Relaxed structures: Fm-3m ThN(111) on Pmmn Cu3Sn(100)

9 cells of ThN(111) on 4 of Cu3Sn(100), with [1-10] along [010]; the film is strained by +0.4% and −0.3% in the plane and −0.1% along its normal. The learned potential PET-MAD placed the film on the substrate, for up to three pairs of terminations. DFT then relaxed up to 6 Å on each side of the interface, with the rest of the substrate held and the rest of the film rigid, and the same atoms of each slab alone.

The interface (72 Cu, 36 N, 24 Sn and 36 Th atoms), relaxed in r2SCAN+rVV10:
168
Lattice="0 10.9189 0 -9.5132 -5.4595 0 0 0 38.4" pbc="T T F"
Sn -5.522 -2.726 7.534
Sn -5.522 2.734 7.534
Sn -0.765 2.734 7.534
Sn -0.765 8.193 7.534
Cu -7.885 -4.046 7.87
Cu -7.886 -1.41 7.871
Cu -3.13 -1.41 7.871
Cu -5.692 0.003 7.872
Cu -0.935 0.003 7.872
Cu -7.885 1.413 7.87
Cu -3.128 1.413 7.87
Cu -7.886 4.05 7.871
Cu -3.13 4.05 7.871
Cu -5.692 5.463 7.872
Cu -0.935 5.463 7.872
Cu -3.128 6.873 7.87
Cu -8.645 -2.727 9.94
Cu -6.358 -1.421 9.924
Sn -8.734 0.002 9.934
Sn -3.977 0.002 9.934
Cu -6.36 1.422 9.925
Cu -1.603 1.422 9.925
Cu -8.645 2.732 9.94
Cu -3.889 2.732 9.94
Cu -6.358 4.039 9.924
Cu -1.602 4.039 9.924
Sn -8.734 5.462 9.934
Sn -3.977 5.462 9.934
Cu -6.36 6.882 9.925
Cu -1.603 6.882 9.925
Cu -3.889 8.192 9.94
Cu -1.602 9.498 9.924
Cu -5.715 0 12.04
Cu -0.958 0 12.04
Cu -5.715 5.459 12.04
Cu -0.958 5.459 12.04
Cu -7.873 -4.073 12.056
Sn -5.506 -2.73 12.096
Cu -7.874 -1.386 12.056
Cu -3.118 -1.386 12.056
Cu -7.873 1.387 12.056
Cu -3.116 1.387 12.056
Sn -5.506 2.73 12.096
Sn -0.75 2.73 12.096
Cu -7.874 4.073 12.056
Cu -3.118 4.073 12.056
Cu -3.116 6.846 12.056
Sn -0.75 8.189 12.096
Cu -8.571 -2.759 14.178
Cu -6.372 -1.362 14.166
Sn -8.767 0.003 14.155
Sn -3.986 0.007 14.183
Cu -1.636 1.328 14.223
Cu -6.367 1.368 14.173
Cu -3.8 2.73 14.23
Cu -8.574 2.766 14.184
Cu -6.397 4.138 14.229
Cu -1.667 4.095 14.188
Sn -8.766 5.461 14.193
Sn -4.001 5.462 14.227
Cu -6.387 6.783 14.231
Cu -1.662 6.84 14.193
Cu -3.807 8.2 14.229
Cu -1.643 9.593 14.223
Cu -7.841 -1.482 16.182
Cu -7.849 1.482 16.187
Cu -1.058 5.466 16.214
Sn -5.486 -2.741 16.344
Cu -5.684 0 16.267
Sn -5.49 2.744 16.347
Sn -0.779 2.719 16.334
Sn -0.781 8.212 16.347
Cu -7.875 -4.129 16.372
Cu -3.1 -1.323 16.415
Cu -3.102 1.329 16.41
Cu -7.872 4.126 16.383
Cu -3.146 4.076 16.43
Cu -3.15 6.858 16.435
Cu -0.892 0.002 16.46
Cu -5.654 5.461 16.515
Sn -8.748 -0.008 18.123
Cu -6.494 -1.295 18.366
Cu -6.502 1.299 18.372
Cu -8.621 -2.645 18.459
Sn -4.126 0.009 18.538
Cu -8.63 2.639 18.489
Cu -1.5 4.136 18.513
Cu -1.497 6.791 18.521
Cu -3.94 2.712 18.613
Sn -8.61 5.465 18.583
Sn -3.912 5.471 18.645
Cu -3.942 8.232 18.619
Cu -1.584 1.582 18.727
Cu -6.359 3.824 18.665
Cu -6.356 7.106 18.666
Cu -1.573 9.349 18.741
Th -8.996 -3.592 21.215
Th -5.765 -1.771 21.166
Th -8.971 0.013 21.184
Th -5.766 1.797 21.168
Th -9.001 3.623 21.225
Th -2.59 3.598 21.195
Th -5.905 5.476 21.216
Th -2.593 7.351 21.199
Th -2.535 0.017 21.25
N -4.749 3.661 22.545
N -4.747 7.269 22.54
N -7.902 -1.811 22.603
N -4.698 0.015 22.638
N -7.887 1.835 22.606
N -7.928 5.471 22.637
N -1.591 5.463 22.579
N -1.555 1.835 22.68
N -1.558 9.116 22.686
Th -6.841 -3.624 24.103
Th -3.686 -1.82 24.093
Th -6.841 0.007 24.078
Th -0.487 0.014 24.108
Th -3.684 1.84 24.094
Th -6.842 3.648 24.104
Th -0.507 3.664 24.102
Th -3.69 5.471 24.093
Th -0.508 7.275 24.102
N -5.798 1.816 25.648
N -2.608 7.289 25.645
N -8.966 -3.613 25.663
N -5.797 -1.796 25.651
N -8.945 0.013 25.657
N -2.626 0.008 25.651
N -8.965 3.626 25.655
N -2.614 3.647 25.653
N -5.795 5.47 25.66
Th -7.903 -1.813 27.097
Th -4.732 0.007 27.097
Th -7.903 1.827 27.097
Th -1.561 1.827 27.097
Th -4.732 3.647 27.097
Th -7.903 5.467 27.097
Th -1.561 5.467 27.097
Th -4.732 7.287 27.097
Th -1.561 9.106 27.097
N -6.847 -3.628 28.341
N -3.676 -1.808 28.341
N -6.847 0.011 28.341
N -0.505 0.011 28.341
N -3.676 1.831 28.341
N -6.847 3.651 28.341
N -0.505 3.651 28.341
N -3.676 5.471 28.341
N -0.505 7.291 28.341
Th -8.968 -3.634 30.213
Th -5.797 -1.814 30.213
Th -8.968 0.006 30.213
Th -2.626 0.006 30.213
Th -5.797 1.825 30.213
Th -8.968 3.645 30.213
Th -2.626 3.645 30.213
Th -5.797 5.465 30.213
Th -2.626 7.285 30.213
N -7.902 -1.812 30.975
N -4.731 0.008 30.975
N -7.902 1.828 30.975
N -1.56 1.828 30.975
N -4.731 3.648 30.975
N -7.902 5.467 30.975
N -1.56 5.468 30.975
N -4.731 7.287 30.975
N -1.56 9.107 30.975

The strained slab of Fm-3m ThN(111) alone (36 N and 36 Th atoms), relaxed in r2SCAN+rVV10:
72
Lattice="0 10.9189 0 -9.5132 -5.4595 0 0 0 23.04" pbc="T T F"
Th -8.952 -3.635 6.627
Th -5.781 -1.816 6.627
Th -8.952 0.004 6.627
Th -2.61 0.004 6.627
Th -5.78 1.824 6.627
Th -8.952 3.644 6.628
Th -2.61 3.643 6.627
Th -5.781 5.464 6.627
Th -2.61 7.283 6.627
N -7.895 -1.801 7.993
N -4.724 0.018 7.993
N -7.895 1.838 7.992
N -1.553 1.838 7.993
N -4.724 3.658 7.992
N -7.895 5.478 7.992
N -1.553 5.478 7.992
N -4.724 7.298 7.993
N -1.553 9.118 7.992
Th -6.834 -3.62 9.487
Th -3.663 -1.8 9.487
Th -6.834 0.02 9.487
Th -0.492 0.02 9.487
Th -3.663 1.84 9.487
Th -6.834 3.659 9.487
Th -0.492 3.659 9.487
Th -3.663 5.479 9.487
Th -0.492 7.299 9.487
N -8.952 -3.625 11.036
N -5.781 -1.806 11.035
N -8.951 0.014 11.036
N -2.61 0.014 11.036
N -5.78 1.834 11.036
N -8.952 3.654 11.036
N -2.609 3.654 11.036
N -5.781 5.474 11.036
N -2.61 7.294 11.036
Th -7.892 -1.805 12.488
Th -4.721 0.015 12.488
Th -7.892 1.835 12.488
Th -1.55 1.835 12.488
Th -4.721 3.655 12.488
Th -7.892 5.475 12.488
Th -1.55 5.475 12.488
Th -4.721 7.295 12.488
Th -1.55 9.114 12.488
N -6.836 -3.62 13.732
N -3.665 -1.8 13.732
N -6.836 0.019 13.732
N -0.494 0.019 13.732
N -3.665 1.839 13.732
N -6.836 3.659 13.732
N -0.494 3.659 13.732
N -3.665 5.479 13.732
N -0.494 7.299 13.732
Th -8.957 -3.626 15.603
Th -5.786 -1.806 15.603
Th -8.957 0.014 15.603
Th -2.615 0.014 15.603
Th -5.786 1.833 15.603
Th -8.957 3.653 15.603
Th -2.615 3.653 15.603
Th -5.786 5.473 15.603
Th -2.615 7.293 15.603
N -7.891 -1.804 16.366
N -4.72 0.016 16.366
N -7.891 1.836 16.366
N -1.549 1.836 16.366
N -4.72 3.656 16.366
N -7.891 5.476 16.366
N -1.549 5.476 16.366
N -4.72 7.295 16.366
N -1.549 9.115 16.366
